RbKNa4H6 (C2/m)

RbKNa4H6 was derived from CsNa2H3 (Immm; itself a constructed crystal) by replacing Cs by K, then replacing 50% of the K by Rb in an ordered pattern.

How was it computed?
We optimised the atoms and lattice with plane-wave r2SCAN in our DFT code, keeping the symmetry. We then ran the hybrid HSE06 (our DFT code) on the result. For comparison we relaxed it with PBEsol (our DFT code).

Computing times, on virtual CPUs of a shared AMD EPYC server
Method | k-points | One run
r2SCAN (our DFT code) | 5×4×5 | 51 s on 1 CPU
PBEsol (our DFT code) | 5×4×5 | 19 s on 1 CPU
r2SCAN+D4 (our DFT code) | 5×4×5 | 16 s on 1 CPU
TASK (VASP) | 5×4×5 | not given
HISS (our DFT code) | 3×3×3 | 42 s on 1 CPU
HSE06 (our DFT code) | 3×3×3 | 35 s on 1 CPU
One run is the wall time to compute the 12-atom cell from scratch, at fixed geometry with those k-points, plus any analysis of its bands, orbitals and charges, which differs between methods.

What does the calculation predict?
Property | r2SCAN | HSE06 | PBEsol
Band gap (eV) | 3.51 | 4.02 | 2.84
Formation energy (eV/atom) | −0.261 | n/a | −0.190
Volume per atom (Å³) | 17.81 | n/a | 17.51
Mean static permittivity | 9.6 | n/a | 11.9
Bulk modulus (GPa) | n/a | n/a | 18
Harmonic-mean electron mass (m_e) | 0.672 | n/a | 0.623

In r2SCAN the gap is direct in this ordered cell; the valence edge is mainly H s. TASK in the program VASP disagrees on the band gap, giving 5.64 eV. TASK in the program GPAW has no result, as it didn't converge within the allowed steps.

What is known of its stability?
At 0 K, r2SCAN finds no imaginary vibration at the zone centre.

Where are the atoms?
The crystal is monoclinic (C2/m). Its primitive cell in extended XYZ format, in Å:
12
Lattice="3.7843 4.7315 0 -3.7842 4.7314 0 -1.8922 -2.3658 5.9692" pbc="T T T"
H -1.892 2.366 0
H 1.892 2.366 0
H 1.87 4.719 2.387
H -1.87 4.744 2.387
H -0.022 2.353 3.582
H -3.762 2.378 3.582
Na 0 4.731 3.718
Na 0 0 3.722
Na 1.892 2.366 2.247
Na -1.892 2.366 2.251
Rb 0 0 0
K 0 4.731 0